Relaxed surfaces of TiOF (P21/c)

Miller indices refer to the conventional cell with roughly a = 6.0 Å, b = 4.7 Å, c = 5.6 Å, beta = 122.5°. A slab's termination, or an adsorbate's site, needn't be the most stable one. Unless it was free, the lattice is the bulk crystal's, which may come from another functional.

A (100) slab (12 F, 12 O and 12 Ti atoms, net moment 12 μB), relaxed in r2SCAN:
36
Lattice="4.7682 0 0 0 5.6359 0 0 0 29.0668" pbc="T T F"
F 1.384 0.429 7.444
F 1 3.247 7.444
Ti 2.353 1.952 8.348
Ti 0.032 4.77 8.348
O 3.77 0.722 8.835
O 3.383 3.54 8.835
O 1.405 1.967 10.002
O 0.979 4.785 10.002
Ti 0.03 0.766 10.511
Ti 2.354 3.584 10.511
F 3.851 2.429 11.474
F 3.302 5.247 11.474
F 0.895 0.806 12.476
F 1.489 3.624 12.476
Ti 4.702 2.472 13.425
Ti 2.45 5.29 13.425
O 3.35 1.26 13.985
O 3.802 4.078 13.985
O 0.966 2.417 15.082
O 1.418 5.235 15.082
Ti 2.318 1.205 15.642
Ti 0.066 4.023 15.642
F 3.873 0.053 16.591
F 3.279 2.871 16.591
F 1.466 1.248 17.593
F 0.918 4.066 17.593
Ti 4.738 0.093 18.556
Ti 2.414 2.911 18.556
O 3.789 1.71 19.065
O 3.363 4.528 19.065
O 0.998 0.137 20.232
O 1.386 2.955 20.232
Ti 4.737 1.725 20.718
Ti 2.416 4.543 20.718
F 3.384 0.43 21.623
F 3.768 3.248 21.623

A (011) slab (16 F, 16 O and 16 Ti atoms, net moment 16 μB), relaxed in r2SCAN:
48
Lattice="6.0659 0 0 -3.0171 6.7376 0 0 0 27.5836" pbc="T T F"
O 2.965 6.711 7.425
F -0.073 6.697 7.468
Ti 4.588 0.075 8.566
O 4.402 2.005 8.579
F 1.461 2.069 8.63
O -1.568 4.703 8.63
Ti -1.709 6.625 8.574
F 1.43 4.638 8.671
Ti -0.296 3.323 8.845
Ti 3.074 3.367 8.951
O 6.012 0.014 9.97
F -0.065 6.725 10.015
O 3.054 3.353 10.768
F 0.065 3.351 10.875
Ti 5.904 0.01 11.879
F -1.5 5.422 12.03
F 1.511 1.314 12.066
O 4.569 1.383 12.07
O 1.535 5.344 12.061
Ti 0.196 6.724 12.115
Ti 4.415 3.28 12.202
Ti 1.711 3.457 12.198
F 0.024 3.38 13.513
O 3.082 3.373 13.571
O -0.002 6.717 14.013
F 3.056 6.71 14.07
Ti 1.683 0.072 15.382
Ti 1.369 6.633 15.386
O 1.529 1.969 15.513
F 4.587 2.038 15.517
Ti 2.884 3.365 15.468
O 1.545 4.746 15.523
F -1.485 4.668 15.553
Ti 0.194 3.342 15.704
F 6.033 0.001 16.709
O 0.027 6.737 16.816
O 0.086 3.338 17.613
F 3.145 3.365 17.568
Ti 0.007 6.722 18.633
Ti 0.328 0.029 18.738
F 1.65 5.452 18.912
O 1.696 1.347 19.005
F 4.637 1.283 18.954
Ti 1.509 3.277 19.018
Ti -1.277 3.464 19.01
O -1.418 5.386 18.954
F 3.153 3.393 20.115
O 0.115 3.379 20.158

A (100) slab (8 F, 8 O and 8 Ti atoms, net moment 8 μB), relaxed in RPBE:
24
Lattice="4.9025 0 0 0 5.7352 0 0 0 24.1339" pbc="T T F"
F 1.4 0.46 7.466
F 1.051 3.328 7.466
Ti 2.431 1.989 8.398
Ti 0.021 4.856 8.398
O 3.879 0.758 8.87
O 3.474 3.625 8.87
O 1.453 1.993 10.043
O 0.998 4.86 10.043
Ti 0.04 0.774 10.558
Ti 2.412 3.641 10.558
F 3.971 2.436 11.548
F 3.383 5.304 11.548
F 0.932 0.797 12.586
F 1.52 3.664 12.586
Ti 4.863 2.46 13.576
Ti 2.491 5.327 13.576
O 3.449 1.24 14.091
O 3.904 4.108 14.091
O 1.023 2.476 15.264
O 1.428 5.343 15.264
Ti 2.472 1.245 15.736
Ti 4.882 4.112 15.736
F 3.503 2.773 16.668
F 3.851 5.641 16.668

A (100) slab with N added as an adsorbate (8 F, 1 N, 8 O and 8 Ti atoms, net moment 5 μB), relaxed in RPBE with the first 14 atoms held:
25
Lattice="4.9025 0 0 0 5.7352 0 0 0 24.1339" pbc="T T F"
F 1.4 0.46 6.216
F 1.051 3.328 6.216
Ti 2.431 1.989 7.148
Ti 0.021 4.856 7.148
O 3.879 0.758 7.62
O 3.474 3.625 7.62
O 1.453 1.993 8.793
O 0.998 4.86 8.793
Ti 0.04 0.774 9.308
Ti 2.412 3.641 9.308
F 3.971 2.436 10.298
F 3.383 5.304 10.298
F 0.932 0.797 11.336
F 1.52 3.664 11.336
Ti 2.589 5.222 12.284
Ti 4.747 2.296 12.534
O 3.447 1.046 12.807
O 3.843 3.9 12.834
O 1.257 5.28 13.642
O 0.689 2.376 14.269
Ti 0.146 4.28 14.806
Ti 1.827 0.752 15.184
F 3.345 5.105 15.196
F 2.824 1.963 16.127
N 0.85 5.33 16.118

A (100) slab (8 F, 8 O and 8 Ti atoms, net moment 4 μB), relaxed in RPBE with the first 14 atoms held:
24
Lattice="4.9025 0 0 0 5.7352 0 0 0 24.1339" pbc="T T F"
F 1.4 0.46 6.216
F 1.051 3.328 6.216
Ti 2.431 1.989 7.148
Ti 0.021 4.856 7.148
O 3.879 0.758 7.62
O 3.474 3.625 7.62
O 1.453 1.993 8.793
O 0.998 4.86 8.793
Ti 0.04 0.774 9.308
Ti 2.412 3.641 9.308
F 3.971 2.436 10.298
F 3.383 5.304 10.298
F 0.932 0.797 11.336
F 1.52 3.664 11.336
Ti 4.883 2.52 12.355
Ti 2.471 5.387 12.356
O 3.5 1.265 12.74
O 3.854 4.133 12.738
O 1.074 2.489 14.067
O 1.378 5.356 14.069
Ti 2.487 1.201 14.414
Ti 4.867 4.07 14.414
F 3.769 0.028 15.386
F 3.586 2.894 15.383
